Relaxed structures: R-3c Ti2O3(0001) on F-43m ZnTe(111)A

3 cells of Ti2O3(0001) on 4 of ZnTe(111)A, with [1-100] along [10-1]; the film is strained by −2.4% and −2.4% in the plane and +3.1% along its normal. The learned potential PET-MAD placed the film on the substrate, for up to three pairs of terminations. DFT then relaxed up to 6 Å on each side of the interface, with the rest of the substrate held and the rest of the film rigid, and the same atoms of each slab alone.

The interface (54 O, 28 Te, 36 Ti and 28 Zn atoms), relaxed in r2SCAN+rVV10:
146
Lattice="8.606 0 0 4.303 7.453 0 0 0 51.2" pbc="T T F"
Zn 4.469 4.852 6.749
Te 8.591 2.473 7.535
Te 10.944 6.078 7.545
Te 6.42 6.271 7.705
Te 4.251 2.465 7.755
Zn 8.793 7.331 8.414
Zn 6.593 3.675 8.628
Zn 8.576 0.164 8.671
Zn 10.587 3.663 8.671
Te 8.616 7.444 11.111
Te 6.452 3.726 11.24
Te 8.597 0 11.273
Te 10.752 3.732 11.279
Zn 2.152 1.242 12.094
Zn 6.455 1.242 12.094
Zn 4.303 4.969 12.094
Zn 8.606 4.969 12.094
Te 2.152 1.242 14.729
Te 6.455 1.242 14.729
Te 4.303 4.969 14.729
Te 8.606 4.969 14.729
Zn 4.303 2.484 15.607
Zn 8.606 2.484 15.607
Zn 6.455 6.211 15.607
Zn 10.758 6.211 15.607
Te 4.303 2.484 18.243
Te 8.606 2.484 18.243
Te 6.455 6.211 18.243
Te 10.758 6.211 18.243
Zn 0 0 19.121
Zn 4.303 0 19.121
Zn 2.152 3.726 19.121
Zn 6.455 3.726 19.121
Te 0 0 21.756
Te 4.303 0 21.756
Te 2.151 3.726 21.756
Te 6.455 3.726 21.756
Zn 2.152 1.242 22.634
Zn 6.455 1.242 22.634
Zn 4.303 4.969 22.634
Zn 8.606 4.969 22.634
Te 6.396 1.308 25.249
Te 2.128 1.189 25.281
Te 8.693 4.94 25.313
Te 4.344 5.01 25.275
Zn 4.207 2.537 26.11
Zn 10.812 6.3 26.128
Zn 8.581 2.426 26.16
Zn 6.558 6.161 26.206
Te 11.072 6.465 28.732
Te 4.228 2.241 28.786
Te 8.652 2.353 28.827
Te 6.152 6.104 28.851
Zn 6.427 3.571 28.991
Zn 8.663 7.091 29.276
Zn 10.564 4.036 29.425
Ti 7.693 0.807 31.228
Ti 3.413 3.28 31.366
Ti 7.608 5.844 31.351
O 6.263 1.683 31.953
O 7.661 4.094 31.989
O 4.916 4.188 31.967
O 3.272 1.58 32.075
O 9.114 1.601 32.08
O 9.14 6.592 32.135
O 11.935 6.624 32.056
O 10.576 4.188 32.179
O 6.216 6.715 32.159
Ti 4.808 0.857 33.078
Ti 9.1 3.303 33.077
Ti 4.797 5.771 33.096
Ti 6.236 3.302 33.231
Ti 1.924 0.863 33.335
Ti 10.545 5.822 33.283
O 6.167 0.042 34.37
O 3.426 0.078 34.401
O 4.821 2.431 34.361
O 1.85 2.509 34.415
O 7.72 2.558 34.371
O 9.122 4.9 34.367
O 3.434 5.037 34.399
O 6.17 4.982 34.377
O 4.816 7.374 34.385
Ti 7.675 0.847 35.394
Ti 3.376 3.322 35.397
Ti 7.672 5.795 35.383
Ti 4.802 0.847 35.713
Ti 9.102 3.329 35.712
Ti 4.815 5.802 35.719
O 6.316 1.627 36.725
O 9.032 1.625 36.726
O 3.369 1.756 36.724
O 4.729 4.109 36.726
O 10.619 4.111 36.725
O 7.672 4.241 36.724
O 6.316 6.595 36.725
O 9.033 6.593 36.726
O 11.975 6.725 36.724
Ti 1.937 0.843 37.765
Ti 6.24 3.328 37.765
Ti 10.543 5.812 37.765
Ti 7.671 0.843 38.056
Ti 3.369 3.327 38.056
Ti 7.671 5.811 38.056
O 0.577 0.057 39.09
O 3.294 0.056 39.094
O 1.935 2.41 39.094
O 4.88 2.542 39.09
O 7.597 2.54 39.094
O 6.238 4.895 39.094
O 3.294 5.025 39.094
O 9.182 5.026 39.09
O 10.541 7.379 39.094
Ti 4.805 0.844 40.154
Ti 9.108 3.329 40.154
Ti 4.805 5.813 40.154
Ti 1.934 0.844 40.409
Ti 6.237 3.328 40.409
Ti 10.54 5.812 40.409
O 6.209 1.625 41.465
O 3.423 1.669 41.461
O 9.08 1.717 41.462
O 10.512 4.109 41.465
O 4.777 4.201 41.462
O 7.726 4.153 41.461
O 6.209 6.593 41.465
O 12.029 6.638 41.461
O 9.08 6.686 41.462
Ti 7.676 0.845 42.598
Ti 3.373 3.329 42.598
Ti 7.676 5.814 42.598
Ti 4.798 0.846 42.714
Ti 9.101 3.33 42.714
Ti 4.798 5.815 42.714
O 0.443 0.03 43.816
O 6.271 0.061 43.808
O 7.682 2.446 43.808
O 1.968 2.545 43.808
O 4.746 2.514 43.816
O 3.379 4.931 43.808
O 6.271 5.03 43.808
O 9.049 4.999 43.816
O 7.682 7.415 43.808
Ti 1.931 0.849 44.401
Ti 6.234 3.333 44.401
Ti 10.537 5.817 44.401

The slab of F-43m ZnTe(111)A alone (28 Te and 28 Zn atoms), relaxed in r2SCAN+rVV10:
56
Lattice="8.606 0 0 4.303 7.453 0 0 0 35.84" pbc="T T F"
Zn 4.469 4.852 6.866
Te 8.591 2.473 7.652
Te 10.944 6.078 7.662
Te 6.42 6.271 7.822
Te 4.251 2.465 7.872
Zn 8.793 7.331 8.531
Zn 6.593 3.675 8.745
Zn 8.576 0.164 8.788
Zn 10.587 3.663 8.788
Te 8.616 7.444 11.228
Te 8.597 0 11.39
Te 6.452 3.726 11.357
Te 10.752 3.732 11.396
Zn 2.152 1.242 12.211
Zn 6.455 1.242 12.211
Zn 4.303 4.969 12.211
Zn 8.606 4.969 12.211
Te 2.152 1.242 14.846
Te 6.455 1.242 14.846
Te 4.303 4.969 14.846
Te 8.606 4.969 14.846
Zn 4.303 2.484 15.725
Zn 8.606 2.484 15.725
Zn 6.455 6.211 15.725
Zn 10.758 6.211 15.725
Te 4.303 2.484 18.36
Te 8.606 2.484 18.36
Te 6.455 6.211 18.36
Te 10.758 6.211 18.36
Zn 0 0 19.238
Zn 4.303 0 19.238
Zn 2.152 3.726 19.238
Zn 6.455 3.726 19.238
Te 0 0 21.873
Te 4.303 0 21.873
Te 2.151 3.726 21.873
Te 6.455 3.726 21.873
Zn 2.152 1.242 22.751
Zn 6.455 1.242 22.751
Zn 4.303 4.969 22.751
Zn 8.606 4.969 22.751
Te 2.143 1.238 25.377
Te 6.458 1.241 25.377
Te 4.303 4.974 25.377
Te 8.608 4.97 25.405
Zn 4.297 2.482 26.228
Zn 8.602 2.473 26.309
Zn 6.443 6.214 26.309
Zn 10.767 6.217 26.309
Te 4.291 2.478 28.908
Te 8.597 2.261 28.956
Zn 6.59 3.804 28.973
Zn 10.595 3.825 28.973
Te 6.257 6.314 28.955
Te 10.975 6.337 28.954
Zn 8.61 7.264 28.973

The strained slab of R-3c Ti2O3(0001) alone (54 O and 36 Ti atoms), relaxed in r2SCAN+rVV10:
90
Lattice="8.606 0 0 4.303 7.453 0 0 0 26.88" pbc="T T F"
Ti 7.678 0.835 6.974
Ti 3.375 3.319 6.974
Ti 7.678 5.803 6.974
O 3.339 1.593 7.545
O 9.197 1.659 7.545
O 4.894 4.143 7.545
O 7.642 4.077 7.545
O 9.196 6.627 7.545
O 11.945 6.562 7.545
O 6.206 1.733 7.556
O 10.509 4.218 7.556
O 6.206 6.702 7.556
Ti 4.817 0.828 8.627
Ti 9.12 3.312 8.627
Ti 4.817 5.797 8.627
Ti 1.946 0.847 8.807
Ti 6.248 3.331 8.807
Ti 10.551 5.815 8.807
O 6.18 0.028 9.917
O 3.435 0.065 9.91
O 4.834 2.425 9.902
O 1.877 2.512 9.917
O 7.738 2.55 9.91
O 9.137 4.91 9.902
O 3.435 5.034 9.91
O 6.18 4.996 9.917
O 4.834 7.394 9.902
Ti 7.687 0.839 10.926
Ti 3.384 3.323 10.926
Ti 7.687 5.807 10.926
Ti 4.815 0.844 11.243
Ti 9.118 3.329 11.243
Ti 4.815 5.813 11.243
O 6.326 1.627 12.255
O 9.043 1.625 12.257
O 3.379 1.756 12.254
O 4.74 4.109 12.257
O 10.629 4.111 12.255
O 7.682 4.241 12.254
O 6.326 6.595 12.255
O 9.043 6.593 12.257
O 11.985 6.725 12.254
Ti 1.947 0.843 13.296
Ti 6.25 3.328 13.296
Ti 10.553 5.812 13.296
Ti 7.681 0.843 13.586
Ti 3.379 3.327 13.586
Ti 7.681 5.811 13.586
O 0.587 0.057 14.62
O 3.304 0.056 14.624
O 1.945 2.41 14.624
O 4.89 2.542 14.62
O 7.607 2.54 14.624
O 6.248 4.895 14.624
O 3.304 5.025 14.624
O 9.193 5.026 14.62
O 10.551 7.379 14.624
Ti 4.815 0.844 15.685
Ti 9.118 3.329 15.685
Ti 4.815 5.813 15.685
Ti 1.944 0.844 15.94
Ti 6.247 3.328 15.94
Ti 10.55 5.812 15.94
O 6.219 1.625 16.996
O 3.433 1.669 16.991
O 9.09 1.717 16.992
O 10.522 4.109 16.996
O 4.787 4.201 16.992
O 7.736 4.153 16.991
O 6.219 6.593 16.996
O 12.039 6.638 16.991
O 9.09 6.686 16.992
Ti 7.686 0.845 18.128
Ti 3.383 3.329 18.128
Ti 7.686 5.814 18.128
Ti 4.809 0.846 18.244
Ti 9.112 3.33 18.244
Ti 4.809 5.815 18.244
O 0.453 0.03 19.346
O 6.282 0.061 19.339
O 7.692 2.446 19.338
O 1.978 2.545 19.339
O 4.756 2.514 19.346
O 3.389 4.931 19.338
O 6.282 5.03 19.339
O 9.059 4.999 19.346
O 7.692 7.415 19.338
Ti 1.941 0.849 19.931
Ti 6.244 3.333 19.931
Ti 10.547 5.817 19.931

The interface (54 O, 28 Te, 36 Ti and 28 Zn atoms), relaxed in r2SCAN+rVV10:
146
Lattice="8.606 0 0 4.303 7.453 0 0 0 53.76" pbc="T T F"
Te 4.363 2.514 7.317
Te 8.567 2.516 7.316
Te 6.464 6.159 7.313
Zn 6.464 3.732 8.43
Zn 0.505 0.29 8.467
Zn 3.817 0.288 8.464
Zn 2.161 3.158 8.462
Te 10.761 3.743 11.019
Te 8.62 7.446 11.023
Te 12.898 7.447 11.023
Te 6.459 3.728 11.055
Zn 2.152 1.244 11.913
Zn 6.455 1.262 11.906
Zn 4.322 4.961 11.906
Zn 8.593 4.961 11.906
Te 2.152 1.242 14.541
Te 6.455 1.242 14.541
Te 4.303 4.969 14.541
Te 8.606 4.969 14.541
Zn 4.303 2.484 15.419
Zn 8.606 2.484 15.419
Zn 6.455 6.211 15.419
Zn 10.758 6.211 15.419
Te 4.303 2.484 18.054
Te 8.606 2.484 18.054
Te 6.455 6.211 18.054
Te 10.758 6.211 18.054
Zn 0 0 18.933
Zn 4.303 0 18.933
Zn 2.152 3.726 18.933
Zn 6.455 3.726 18.933
Te 0 0 21.568
Te 4.303 0 21.568
Te 2.151 3.726 21.568
Te 6.455 3.726 21.568
Zn 2.152 1.242 22.446
Zn 6.455 1.242 22.446
Zn 4.303 4.969 22.446
Zn 8.606 4.969 22.446
Te 2.152 1.242 25.081
Te 6.455 1.242 25.081
Te 4.303 4.969 25.081
Te 8.606 4.969 25.081
Zn 8.604 2.488 25.931
Zn 4.301 2.465 26.021
Zn 6.47 6.213 25.957
Zn 10.737 6.213 25.956
Te 8.597 2.47 28.579
Te 6.649 6.33 28.58
Te 10.596 6.315 28.578
Te 4.298 2.314 28.732
Zn 2.223 3.806 28.777
Zn 6.365 3.821 28.774
Zn 4.315 7.303 29.178
Zn 8.612 7.225 30.663
Te 4.292 7.379 31.696
Ti 4.296 5.005 33.446
Ti 8.595 7.274 33.437
Ti 8.582 2.146 33.484
O 4.245 3.227 33.95
O 7.157 3.123 34.072
O 10.052 3.064 34.062
O 8.549 5.594 34.106
O 5.79 0.581 34.155
O 2.835 0.66 34.179
O 5.819 5.602 34.222
O 11.438 5.685 34.261
O 8.52 0.678 34.519
Ti 5.613 2.293 35.137
Ti 9.997 4.706 35.17
Ti 2.997 2.333 35.293
Ti 5.758 7.254 35.319
Ti 7.186 4.72 35.359
Ti 11.375 7.262 35.526
O 1.507 1.395 36.532
O 4.368 1.482 36.516
O 7.046 1.508 36.53
O 5.744 3.839 36.46
O 2.776 3.948 36.465
O 8.648 3.954 36.485
O 9.997 6.292 36.502
O 7.11 6.371 36.511
O 4.33 6.46 36.531
Ti 8.627 2.237 37.494
Ti 4.289 4.724 37.503
Ti 8.575 7.237 37.525
Ti 5.723 2.276 37.835
Ti 10.023 4.73 37.823
Ti 5.73 7.236 37.841
O 2.927 0.559 38.844
O 5.643 0.557 38.845
O 8.586 0.688 38.843
O 7.23 3.043 38.844
O 9.946 3.041 38.845
O 4.283 3.173 38.843
O 5.643 5.525 38.845
O 11.533 5.527 38.844
O 8.586 5.657 38.843
Ti 2.851 2.26 39.884
Ti 7.154 4.744 39.884
Ti 11.457 7.228 39.884
Ti 8.585 2.259 40.175
Ti 4.282 4.743 40.175
Ti 8.585 7.228 40.175
O 7.152 1.343 41.213
O 1.49 1.474 41.209
O 4.208 1.472 41.213
O 2.849 3.827 41.213
O 5.793 3.958 41.209
O 8.511 3.957 41.213
O 7.152 6.311 41.213
O 4.208 6.441 41.213
O 10.096 6.442 41.209
Ti 5.718 2.261 42.273
Ti 10.021 4.745 42.273
Ti 5.718 7.229 42.273
Ti 2.848 2.26 42.528
Ti 7.151 4.744 42.528
Ti 11.454 7.229 42.528
O 2.82 0.557 43.584
O 5.691 0.649 43.581
O 8.64 0.601 43.58
O 7.122 3.041 43.584
O 4.337 3.085 43.58
O 9.994 3.134 43.581
O 11.425 5.525 43.584
O 5.691 5.618 43.581
O 8.64 5.57 43.58
Ti 8.59 2.262 44.717
Ti 4.287 4.746 44.717
Ti 8.59 7.23 44.717
Ti 5.712 2.263 44.833
Ti 10.015 4.747 44.833
Ti 5.712 7.231 44.833
O 1.357 1.446 45.935
O 4.293 1.378 45.927
O 7.185 1.478 45.927
O 5.66 3.931 45.935
O 8.596 3.863 45.927
O 2.882 3.962 45.927
O 4.293 6.347 45.927
O 7.185 6.446 45.927
O 9.963 6.415 45.935
Ti 2.845 2.265 46.52
Ti 7.148 4.749 46.52
Ti 11.451 7.234 46.52

The slab of F-43m ZnTe(111)A alone (28 Te and 28 Zn atoms), relaxed in r2SCAN+rVV10:
56
Lattice="8.606 0 0 4.303 7.453 0 0 0 38.4" pbc="T T F"
Te 4.363 2.514 6.995
Te 8.567 2.516 6.994
Te 6.464 6.159 6.992
Zn 0.505 0.29 8.145
Zn 3.817 0.288 8.142
Zn 2.161 3.158 8.14
Zn 6.464 3.732 8.108
Te 6.459 3.728 10.733
Te 10.761 3.743 10.697
Te 8.62 7.446 10.701
Te 12.898 7.447 10.701
Zn 2.152 1.244 11.591
Zn 6.455 1.262 11.584
Zn 4.322 4.961 11.585
Zn 8.593 4.961 11.584
Te 2.152 1.242 14.219
Te 6.455 1.242 14.219
Te 4.303 4.969 14.219
Te 8.606 4.969 14.219
Zn 4.303 2.484 15.098
Zn 8.606 2.484 15.098
Zn 6.455 6.211 15.098
Zn 10.758 6.211 15.098
Te 4.303 2.484 17.733
Te 8.606 2.484 17.733
Te 6.455 6.211 17.733
Te 10.758 6.211 17.733
Zn 0 0 18.611
Zn 4.303 0 18.611
Zn 2.152 3.726 18.611
Zn 6.455 3.726 18.611
Te 0 0 21.246
Te 4.303 0 21.246
Te 2.151 3.726 21.246
Te 6.455 3.726 21.246
Zn 2.152 1.242 22.125
Zn 6.455 1.242 22.125
Zn 4.303 4.969 22.125
Zn 8.606 4.969 22.125
Te 2.152 1.242 24.759
Te 6.455 1.242 24.759
Te 4.303 4.969 24.759
Te 8.606 4.969 24.759
Zn 10.755 6.203 25.444
Zn 8.608 2.476 25.648
Zn 4.296 2.475 25.658
Zn 6.452 6.25 25.831
Te 10.771 6.106 27.988
Te 4.374 2.384 28.322
Te 8.515 2.383 28.302
Zn 2.14 3.625 28.415
Zn 6.446 3.918 28.635
Te 6.47 6.468 28.631
Zn 9.049 7.363 29.569
Zn 12.495 7.357 29.566
Te 6.472 0.251 31.446
